Relaxed structures: F-43m AlP(110) on Fm-3m PbS(100)

5 cells of AlP(110) on 6 of PbS(100), with [1-11] along [01-3]; the film is strained by +3.2% and −2.7% in the plane and −0.6% along its normal. The learned potential PET-MAD placed the film on the substrate, for up to three pairs of terminations. DFT then relaxed up to 6 Å on each side of the interface, with the rest of the substrate held and the rest of the film rigid, and the same atoms of each slab alone.

The strained slab of F-43m AlP(110) alone (50 Al and 50 P atoms), relaxed in r2SCAN+rVV10:
100
Lattice="4.2033 8.4066 0 -8.4066 8.4066 0 0 0 30.72" pbc="T T F"
P -1.829 5.072 6.553
P 1.534 6.751 6.553
P -7.714 8.433 6.553
P -4.351 10.114 6.552
P -0.989 11.797 6.553
Al -4.028 5.266 7.176
Al -0.665 6.948 7.176
Al 2.697 8.628 7.175
Al -6.55 10.309 7.175
Al -3.188 11.991 7.175
Al -1.27 3.952 8.555
Al 2.093 5.633 8.554
Al -7.154 7.315 8.554
Al -3.792 8.996 8.554
Al -0.429 10.677 8.554
P 1.05 3.514 8.651
P -4.834 6.878 8.651
P -1.472 8.559 8.652
P 1.892 10.24 8.651
P -3.993 13.603 8.65
P -1.878 5.168 10.541
P 1.486 6.849 10.541
P -7.761 8.53 10.541
P -4.399 10.211 10.541
P -1.037 11.892 10.54
Al -4.202 5.612 10.58
Al -0.838 7.294 10.58
Al 2.524 8.975 10.58
Al -6.723 10.657 10.58
Al -3.361 12.338 10.579
P 1.054 3.506 12.481
Al -1.266 3.941 12.481
Al 2.097 5.622 12.481
P -4.83 6.869 12.481
Al -7.151 7.303 12.481
P -1.468 8.55 12.481
Al -3.788 8.985 12.481
P 1.895 10.232 12.481
Al -0.425 10.666 12.481
P -3.99 13.595 12.481
P -1.888 5.188 14.4
Al -4.208 5.622 14.401
P 1.475 6.869 14.4
Al -0.845 7.303 14.401
P -7.773 8.55 14.4
Al 2.517 8.985 14.401
P -4.41 10.232 14.4
Al -6.73 10.666 14.401
P -1.047 11.913 14.4
Al -3.368 12.347 14.401
P 1.054 3.506 16.32
Al -1.266 3.941 16.32
Al 2.097 5.622 16.32
P -4.83 6.869 16.32
Al -7.151 7.303 16.32
P -1.468 8.55 16.32
Al -3.788 8.985 16.32
P 1.895 10.232 16.32
Al -0.425 10.666 16.32
P -3.99 13.595 16.32
P -1.888 5.188 18.24
Al -4.208 5.622 18.24
P 1.475 6.869 18.24
Al -0.845 7.303 18.24
P -7.773 8.55 18.24
Al 2.517 8.985 18.24
P -4.41 10.232 18.24
Al -6.73 10.666 18.24
P -1.047 11.913 18.24
Al -3.368 12.347 18.24
Al -1.257 3.931 20.135
Al 2.105 5.612 20.135
Al -7.142 7.294 20.135
Al -3.779 8.975 20.135
Al -0.417 10.656 20.135
P 1.066 3.487 20.172
P -4.819 6.85 20.172
P -1.456 8.531 20.172
P 1.907 10.213 20.172
P -3.978 13.575 20.172
P -1.889 5.19 22.062
P 1.474 6.872 22.062
P -7.773 8.553 22.062
P -4.41 10.234 22.062
P -1.048 11.916 22.062
Al -4.207 5.627 22.154
Al -0.845 7.308 22.154
Al 2.518 8.989 22.154
Al -6.729 10.67 22.154
Al -3.367 12.352 22.154
Al -1.077 3.574 23.531
Al 2.285 5.255 23.531
Al -3.599 8.618 23.531
Al -0.236 10.299 23.531
Al -2.758 15.343 23.531
P 1.117 3.388 24.154
P -4.768 6.751 24.154
P -1.405 8.432 24.154
P 1.957 10.113 24.154
P -3.927 13.476 24.154
